Relaxed structures: In0.1875Ga0.8125As0.625Sb0.375/Al0.5Ga0.5As0.4375Sb0.5625 on InP(001)

Each layer is strained to the substrate's lattice, and an alloy is one quasirandom cell.

A superlattice of the two layers (Al12As28Ga31In5Sb20), relaxed in r2SCAN:
96
Lattice="8.3226 0 0 0 8.3226 0 0 0 35.6496" pbc="T T T"
Ga 4.167 4.264 0.74
Ga 8.319 4.167 0.849
In 4.199 8.205 0.804
In 8.286 8.321 0.917
As 2.129 4.198 2.178
As 6.192 4.194 2.223
As 2.119 8.292 2.377
As 6.201 8.294 2.476
Ga 2.196 2.129 3.591
Ga 6.116 2.14 3.679
Ga 2.104 6.195 3.688
Ga 6.217 6.182 3.766
As 4.113 2.101 5.137
Sb 0.032 2.18 5.067
As 0.039 6.134 5.055
As 4.121 6.222 5.143
Ga 4.076 4.166 6.531
Ga 4.086 8.319 6.538
Ga 0.112 4.269 6.621
In 0.098 8.213 6.631
As 2.125 4.196 8.04
Sb 6.226 4.203 8.046
As 2.217 8.293 8.16
Sb 6.133 8.291 8.184
Ga 2.117 2.127 9.441
Ga 2.198 6.194 9.547
Ga 6.241 2.137 9.62
Ga 6.112 6.187 9.735
Sb 0.061 2.164 11.089
Sb 4.127 2.187 11.12
As 4.105 6.127 11.126
Sb 0.038 6.173 11.094
Ga 4.133 4.258 12.722
In 4.121 8.224 12.682
In 0.034 0.007 12.807
Ga 0.026 4.172 12.778
As 6.217 4.197 14.129
As 2.104 4.198 14.183
As 6.198 8.302 14.263
As 2.121 8.304 14.359
Ga 6.143 2.106 15.527
Ga 2.18 2.13 15.593
Ga 6.236 6.231 15.616
Ga 2.08 6.208 15.678
As 4.186 2.097 17.024
Sb 8.299 2.098 17.036
As 4.18 6.227 17.023
As 8.296 6.241 17.026
Ga 4.226 4.167 18.399
Ga 4.169 8.314 18.408
Ga 8.224 4.277 18.488
Al 8.312 8.21 18.518
Sb 2.093 4.189 19.936
As 6.197 4.206 19.888
As 2.11 8.275 19.853
As 6.208 8.284 19.858
Al 6.238 2.079 21.174
Ga 2.072 1.948 21.309
Al 6.132 6.254 21.313
Al 2.2 6.373 21.433
Sb 4.192 2.051 22.818
Sb 8.278 2.028 22.853
As 4.204 6.29 22.863
Sb 8.29 6.286 22.867
Ga 4.159 4.247 24.268
Al 0.004 4.154 24.406
Al 4.262 8.238 24.382
Al 8.186 8.318 24.538
Sb 2.142 4.175 25.947
Sb 6.183 4.164 25.932
Sb 2.12 8.31 25.94
As 6.165 8.304 25.941
Ga 6.129 1.97 27.415
Al 6.128 6.353 27.435
Ga 2.201 2.072 27.522
Ga 2.187 6.25 27.544
Sb 8.292 2.031 28.949
As 4.201 2.037 28.957
As 4.197 6.28 28.965
Sb 8.294 6.29 28.951
Ga 4.249 4.154 30.285
Ga 8.195 4.169 30.439
Ga 4.165 8.322 30.425
Al 0.004 8.307 30.627
Sb 2.108 4.165 31.818
As 6.176 4.177 31.837
As 2.136 8.304 31.925
As 6.191 8.3 31.914
Al 6.212 2.106 33.204
Ga 2.107 2.018 33.324
Al 6.132 6.21 33.296
Al 2.2 6.302 33.39
Sb 8.293 2.141 34.83
As 4.193 6.164 34.814
Sb 8.301 6.181 34.828
Sb 4.192 2.139 34.865
